Relaxed structures: P63/mmc Er(0001) on Fd-3m LaPt2(111)

7 cells of Er(0001) on 3 of LaPt2(111), with [1-540] along [1-21]; the film is strained by +1.2% and +1.2% in the plane and −0.9% along its normal. The learned potential PET-MAD placed the film on the substrate, for up to three pairs of terminations. DFT then relaxed up to 6 Å on each side of the interface, with the rest of the substrate held and the rest of the film rigid, and the same atoms of each slab alone.

The interface (Er35La18Pt36), relaxed in r2SCAN+rVV10:
89
Lattice="0 9.554 0 -8.274 -4.777 0 0 0 40.32" pbc="T T F"
La -2.763 -1.581 6.922
La -5.521 3.196 6.922
La -0.005 3.196 6.922
Pt -5.511 -1.576 8.433
Pt -6.874 0.794 8.435
Pt -4.138 0.788 8.428
Pt -1.358 0.794 8.435
Pt -8.269 3.201 8.433
Pt -2.753 3.201 8.433
Pt -6.896 5.565 8.428
Pt -4.116 5.571 8.435
Pt -1.38 5.565 8.428
La -8.273 -1.588 10.198
La -2.757 -1.588 10.198
La -5.515 3.189 10.198
Pt -5.516 -3.186 10.692
Pt -2.758 1.591 10.692
Pt 0 6.368 10.692
La -5.519 0.003 11.254
La -0.003 0.003 11.254
La -2.76 4.78 11.254
Pt -6.895 -2.388 12.94
Pt -4.137 -2.388 12.94
Pt -2.758 0 12.94
Pt -6.895 2.389 12.94
Pt -4.137 2.389 12.94
Pt -1.379 2.389 12.94
Pt -5.516 4.777 12.94
Pt 0 4.777 12.94
Pt -1.379 7.165 12.94
La -5.54 0.012 14.644
La -2.753 4.749 14.645
La -8.246 4.791 14.642
Pt -8.273 -1.593 15.165
Pt -5.51 3.186 15.177
Pt -2.752 7.959 15.201
La -2.78 1.531 15.772
La -5.446 6.384 15.776
La -0.04 6.424 15.778
Pt -6.847 -0.832 17.382
Pt -5.454 1.591 17.391
Pt -0.064 1.568 17.38
Pt -6.924 3.928 17.398
Pt -4.165 4.032 17.395
Pt -1.368 4.047 17.384
Pt -4.108 -0.802 17.512
Pt -2.774 6.395 17.517
Pt -1.4 8.738 17.51
La -5.978 -3.222 19.099
La -8.015 1.219 19.102
La -2.556 2.009 19.099
Pt -5.077 0.234 19.848
Pt -3.212 5.059 19.867
Pt -0.027 9.049 19.85
Er -2.763 -1.588 20.036
Er -6.333 -0.853 21.959
Er -0.362 1.128 21.955
Er -4.097 1.77 22.023
Er -7.486 2.66 22.034
Er -1.617 4.51 21.96
Er -5.021 5.141 22.037
Er -6.725 -2.959 24.729
Er -7.86 0.479 24.731
Er -1.995 2.541 24.722
Er -4.345 -0.253 24.819
Er -5.528 3.201 24.756
Er -3.127 5.952 24.812
Er -0.842 8.683 24.82
Er -2.769 -1.584 27.492
Er -6.315 -0.902 27.492
Er -0.405 1.145 27.492
Er -3.951 1.828 27.492
Er -7.497 2.51 27.492
Er -1.587 4.558 27.492
Er -5.133 5.24 27.492
Er -6.707 -2.95 30.353
Er -4.343 -0.221 30.353
Er -7.889 0.462 30.353
Er -1.979 2.509 30.353
Er -5.525 3.191 30.353
Er -3.161 5.921 30.353
Er -0.797 8.651 30.353
Er -2.768 -1.596 33.1
Er -6.314 -0.914 33.1
Er -0.404 1.133 33.1
Er -3.95 1.816 33.1
Er -7.496 2.498 33.1
Er -1.586 4.546 33.1
Er -5.132 5.228 33.1

The strained slab of P63/mmc Er(0001) alone (Er35), relaxed in r2SCAN+rVV10:
35
Lattice="0 9.554 0 -8.274 -4.777 0 0 0 25.6" pbc="T T F"
Er -2.776 -1.576 7.346
Er -6.322 -0.894 7.346
Er -0.412 1.153 7.346
Er -3.958 1.836 7.346
Er -7.504 2.518 7.346
Er -1.594 4.565 7.346
Er -5.14 5.248 7.346
Er -6.703 -2.935 10.035
Er -4.339 -0.206 10.035
Er -7.885 0.477 10.035
Er -1.975 2.524 10.035
Er -5.521 3.206 10.035
Er -3.157 5.936 10.035
Er -0.793 8.666 10.035
Er -2.768 -1.577 12.799
Er -6.314 -0.895 12.799
Er -0.404 1.152 12.799
Er -3.95 1.835 12.799
Er -7.496 2.517 12.799
Er -1.586 4.564 12.799
Er -5.132 5.247 12.799
Er -6.706 -2.944 15.66
Er -4.342 -0.214 15.66
Er -7.888 0.468 15.66
Er -1.978 2.516 15.66
Er -5.524 3.198 15.66
Er -3.16 5.928 15.66
Er -0.796 8.657 15.66
Er -2.767 -1.59 18.407
Er -6.313 -0.907 18.407
Er -0.403 1.14 18.407
Er -3.949 1.823 18.407
Er -7.495 2.505 18.407
Er -1.585 4.552 18.407
Er -5.131 5.235 18.407

The interface (Er35La18Pt36), relaxed in r2SCAN+rVV10:
89
Lattice="0 9.554 0 -8.274 -4.777 0 0 0 40.32" pbc="T T F"
Pt -6.918 -3.99 7.434
Pt -5.517 -1.558 7.438
Pt -6.87 0.788 7.433
Pt -4.16 0.787 7.434
Pt -1.354 0.788 7.433
Pt -2.759 3.219 7.438
Pt -4.112 5.565 7.433
Pt -1.402 5.564 7.434
Pt -0.001 7.996 7.438
La -2.761 -1.589 8.481
La -5.519 3.188 8.481
La -0.003 3.188 8.481
Pt -2.759 1.59 9.614
Pt -5.517 6.367 9.614
Pt -0.001 6.367 9.614
La -5.52 0.001 10.096
La -0.004 0.001 10.096
La -2.762 4.778 10.096
Pt -6.895 -2.388 11.808
Pt -4.137 -2.388 11.808
Pt -2.758 0 11.808
Pt -6.895 2.389 11.808
Pt -4.137 2.389 11.808
Pt -1.379 2.389 11.808
Pt -5.516 4.777 11.808
Pt 0 4.777 11.808
Pt -1.379 7.165 11.808
La -5.516 0 13.497
La 0 0 13.497
La -2.758 4.777 13.497
Pt -8.267 -1.577 14.035
Pt -2.779 -1.586 14.035
Pt -5.51 3.166 14.035
La -5.534 -3.176 14.606
La -8.258 1.607 14.603
La -2.757 1.576 14.607
Pt -8.269 -3.184 16.268
Pt -6.866 -0.783 16.331
Pt -4.155 -0.777 16.345
Pt -1.374 -0.789 16.261
Pt -5.511 1.57 16.341
Pt -6.893 3.983 16.264
Pt -4.113 3.984 16.28
Pt -1.381 4.002 16.299
Pt -2.755 6.357 16.286
La -2.743 1.821 17.942
La -0.154 6.245 17.936
La -5.297 6.272 17.932
Pt -8.264 4.765 18.556
La -8.093 -1.711 18.908
La -2.709 -1.434 18.89
La -5.632 3.151 18.891
Pt -5.486 0.038 19.347
Pt -2.711 4.808 19.68
Er -8.254 -4.743 21.3
Er -3.68 0.824 21.439
Er -7.064 1.219 21.447
Er -5.711 -1.912 21.453
Er -1.379 3.473 21.748
Er -4.572 4.331 21.738
Er -2.228 6.652 21.753
Er -3.9 -1.314 24.259
Er -7.452 -0.628 24.261
Er -1.579 1.353 24.296
Er -5.088 2.107 24.257
Er -6.301 5.571 24.298
Er -0.301 7.551 24.299
Er -2.725 4.825 24.485
Er -8.237 -4.719 27.033
Er -5.873 -1.99 27.033
Er -3.509 0.74 27.033
Er -7.055 1.423 27.033
Er -1.145 3.47 27.033
Er -4.691 4.152 27.033
Er -2.327 6.882 27.033
Er -3.902 -1.308 29.894
Er -7.448 -0.626 29.894
Er -1.538 1.421 29.894
Er -5.084 2.104 29.894
Er -2.72 4.833 29.894
Er -6.266 5.516 29.894
Er -0.356 7.563 29.894
Er -8.236 -4.731 32.641
Er -5.872 -2.002 32.641
Er -3.508 0.728 32.641
Er -7.054 1.411 32.641
Er -1.144 3.458 32.641
Er -4.69 4.14 32.641
Er -2.326 6.87 32.641

The interface (Er35La18Pt36), relaxed in r2SCAN+rVV10:
89
Lattice="0 9.554 0 -8.274 -4.777 0 0 0 40.32" pbc="T T F"
Pt -8.26 -4.752 7.424
Pt -5.502 0.025 7.424
Pt -2.744 4.802 7.424
La -2.762 -1.587 7.717
La -5.52 3.19 7.717
La -0.004 3.19 7.717
Pt -5.523 -1.592 9.63
Pt -6.891 0.802 9.636
Pt -4.13 0.787 9.641
Pt -1.375 0.802 9.636
Pt -2.765 3.185 9.63
Pt -6.888 5.564 9.641
Pt -4.133 5.579 9.636
Pt -1.372 5.564 9.641
Pt -0.007 7.962 9.63
La -2.759 -1.593 11.246
La -5.518 3.184 11.246
La -0.002 3.184 11.246
Pt -2.759 1.59 11.859
Pt -5.517 6.367 11.859
Pt -0.001 6.367 11.859
La -5.52 -0.001 12.41
La -0.004 -0.001 12.41
La -2.762 4.776 12.41
Pt -6.895 -2.388 14.088
Pt -4.137 -2.388 14.088
Pt -2.758 0 14.088
Pt -6.895 2.389 14.088
Pt -4.137 2.389 14.088
Pt -1.379 2.389 14.088
Pt -5.516 4.777 14.088
Pt 0 4.777 14.088
Pt -1.379 7.165 14.088
La -5.51 0.008 15.849
La -2.726 4.753 15.845
La -0.015 9.544 15.851
Pt -2.746 -1.577 16.331
Pt -5.516 3.17 16.329
Pt -0.005 3.176 16.337
La -5.494 6.357 16.668
La -8.267 1.586 16.836
La -2.759 1.586 16.876
Pt -6.953 -0.781 18.666
Pt -4.094 -0.766 18.685
Pt -1.393 -0.802 18.733
Pt -5.522 1.59 18.717
Pt -0.066 1.607 18.683
Pt -6.898 3.916 18.659
Pt -4.136 3.917 18.67
Pt -1.38 3.967 18.727
Pt -2.717 6.395 18.651
La -5.531 -3.19 19.75
La -2.774 1.589 20.23
La -0.015 6.356 20.168
Er -5.603 -0.158 21.138
Er -8.113 4.769 21.134
Er -2.847 4.908 21.111
Er -2.737 -1.506 21.219
Er -5.466 3.119 21.2
Er -0.092 3.139 21.228
Er -5.504 6.356 22.781
Er -8.243 1.636 23.751
Er -1.034 0.387 24.124
Er -4.601 0.808 24.085
Er -2.454 3.729 24.135
Er -7.281 -1.555 24.411
Er -5.912 3.999 24.429
Er -3.216 7.196 24.424
Er -5.454 -3.14 26.959
Er -3.09 -0.41 26.959
Er -6.636 0.272 26.959
Er -0.726 2.319 26.959
Er -4.272 3.002 26.959
Er -7.818 3.684 26.959
Er -1.908 5.731 26.959
Er -7.028 -1.777 29.82
Er -1.118 0.271 29.82
Er -4.664 0.953 29.82
Er -8.21 1.636 29.82
Er -2.3 3.683 29.82
Er -5.846 4.365 29.82
Er -3.482 7.095 29.82
Er -3.089 -0.422 32.567
Er -6.635 0.26 32.567
Er -0.725 2.307 32.567
Er -4.271 2.99 32.567
Er -7.817 3.672 32.567
Er -1.907 5.719 32.567
Er -5.453 6.402 32.567
